Relaxed structures: Sc3PtGa2Al3

Films of Sc3PtGa2Al3 with (10-10) faces were cut to different thicknesses. Each has the bulk's composition, and bare surfaces. Indices refer to the conventional cell of the ordered crystal (P-62m). The in-plane lattice was held at the bulk's, and all atoms relaxed.

Sc3PtGa2Al3 (P-62m), relaxed in PBEsol:
{"group": "P-62m", "cell": {"a": 6.649, "c": 4.077}, "sites": [["Al", "3g", 0, 0.7587, 0.5], ["Ga", "2d", "1/3", "2/3", 0.5], ["Pt", "1a", 0, 0, 0], ["Sc", "3f", 0, 0.4213, 0]]}

The (10-10) surface of Sc3PtGa2Al3 (P-62m), 5.8 Å film, relaxed in r2SCAN:
9
Lattice="6.6765 0 0 0 4.1095 0 0 0 17.8517" pbc="T T F"
Sc 4.729 0 6.62
Ga 6.658 2.055 6.883
Al 2.528 2.055 7.536
Sc 0.572 0 8.926
Pt 3.348 0 8.926
Al 4.969 2.055 8.926
Al 2.528 2.055 10.316
Ga 6.658 2.055 10.968
Sc 4.729 0 11.232

The (10-10) surface of Sc3PtGa2Al3 (P-62m), 5.8 Å film, relaxed in PBEsol:
9
Lattice="6.649 0 0 0 4.0772 0 0 0 17.8517" pbc="T T F"
Sc 4.705 0 6.634
Ga 6.629 2.039 6.873
Al 2.516 2.039 7.53
Sc 0.572 0 8.926
Pt 3.334 0 8.926
Al 4.965 2.039 8.926
Al 2.516 2.039 10.321
Ga 6.629 2.039 10.979
Sc 4.705 0 11.218

The (10-10) surface of Sc3PtGa2Al3 (P-62m), 11.5 Å film, relaxed in r2SCAN:
18
Lattice="6.6765 0 0 0 4.1095 0 0 0 23.6103" pbc="T T F"
Sc 4.724 0 6.621
Ga 6.644 2.055 6.849
Al 2.525 2.055 7.507
Sc 0.551 0 8.853
Al 4.959 2.055 8.889
Pt 3.339 0 8.965
Al 2.542 2.055 10.291
Ga 0.006 2.055 10.836
Sc 4.755 0 11.367
Sc 1.417 0 12.243
Ga 3.344 2.055 12.774
Al 5.88 2.055 13.319
Pt 0 0 14.646
Al 1.621 2.055 14.722
Sc 3.889 0 14.757
Al 5.863 2.055 16.103
Ga 3.306 2.055 16.761
Sc 1.386 0 16.99

The (10-10) surface of Sc3PtGa2Al3 (P-62m), 11.5 Å film, relaxed in PBEsol:
18
Lattice="6.649 0 0 0 4.0772 0 0 0 23.6103" pbc="T T F"
Sc 4.693 0 6.647
Ga 6.614 2.039 6.858
Al 2.515 2.039 7.509
Sc 0.552 0 8.867
Al 4.949 2.039 8.905
Pt 3.326 0 8.976
Al 2.528 2.039 10.306
Ga 0.007 2.039 10.839
Sc 4.736 0 11.369
Sc 1.411 0 12.241
Ga 3.332 2.039 12.771
Al 5.853 2.039 13.305
Pt 0.001 0 14.634
Sc 3.877 0 14.743
Al 1.624 2.039 14.706
Al 5.839 2.039 16.101
Ga 3.29 2.039 16.753
Sc 1.369 0 16.963

The (10-10) surface of Sc3PtGa2Al3 (P-62m), 17.3 Å film, relaxed in r2SCAN:
27
Lattice="6.6765 0 0 0 4.1095 0 0 0 29.369" pbc="T T F"
Sc 4.715 0 6.601
Ga 6.644 2.055 6.834
Al 2.528 2.055 7.474
Sc 0.544 0 8.837
Al 4.958 2.055 8.869
Pt 3.336 0 8.958
Al 2.534 2.055 10.268
Ga 6.675 2.055 10.822
Sc 4.758 0 11.344
Sc 1.411 0 12.228
Ga 3.343 2.055 12.756
Al 5.882 2.055 13.295
Pt 0.012 0 14.684
Sc 3.869 0 14.684
Al 1.609 2.055 14.684
Al 5.882 2.055 16.074
Ga 3.343 2.055 16.613
Sc 1.411 0 17.141
Sc 4.758 0 18.024
Ga 6.675 2.055 18.547
Al 2.534 2.055 19.101
Pt 3.336 0 20.411
Sc 0.544 0 20.532
Al 4.958 2.055 20.5
Al 2.528 2.055 21.895
Ga 6.644 2.055 22.535
Sc 4.715 0 22.768

The (10-10) surface of Sc3PtGa2Al3 (P-62m), 17.3 Å film, relaxed in PBEsol:
27
Lattice="6.649 0 0 0 4.0772 0 0 0 29.369" pbc="T T F"
Sc 4.686 0 6.641
Ga 6.614 2.039 6.858
Al 2.518 2.039 7.491
Sc 0.546 0 8.866
Al 4.947 2.039 8.899
Pt 3.323 0 8.979
Al 2.521 2.039 10.297
Ga 0.001 2.039 10.838
Sc 4.738 0 11.359
Sc 1.405 0 12.243
Ga 3.329 2.039 12.764
Al 5.855 2.039 13.294
Pt 0.01 0 14.684
Sc 3.856 0 14.684
Al 1.61 2.039 14.684
Al 5.855 2.039 16.074
Ga 3.329 2.039 16.605
Sc 1.405 0 17.126
Sc 4.738 0 18.01
Ga 0.001 2.039 18.531
Al 2.521 2.039 19.072
Pt 3.323 0 20.39
Sc 0.546 0 20.503
Al 4.947 2.039 20.47
Al 2.518 2.039 21.878
Ga 6.614 2.039 22.511
Sc 4.686 0 22.728
